Relaxed crystal structures

InAsTe3 (P21/c), relaxed in r2SCAN:
{"group": "P2_1/c", "cell": {"a": 8.147, "b": 12.469, "c": 7.182, "beta": 95.94}, "sites": [["In", "4e", 0.1435, 0.3597, 0.719], ["As", "4e", 0.3604, -0.0126, 0.7547], ["Te", "4e", 0.2329, -0.0494, 0.4096], ["Te", "4e", 0.3248, 0.1848, 0.9048], ["Te", "4e", 0.1837, 0.856, 0.936]]}
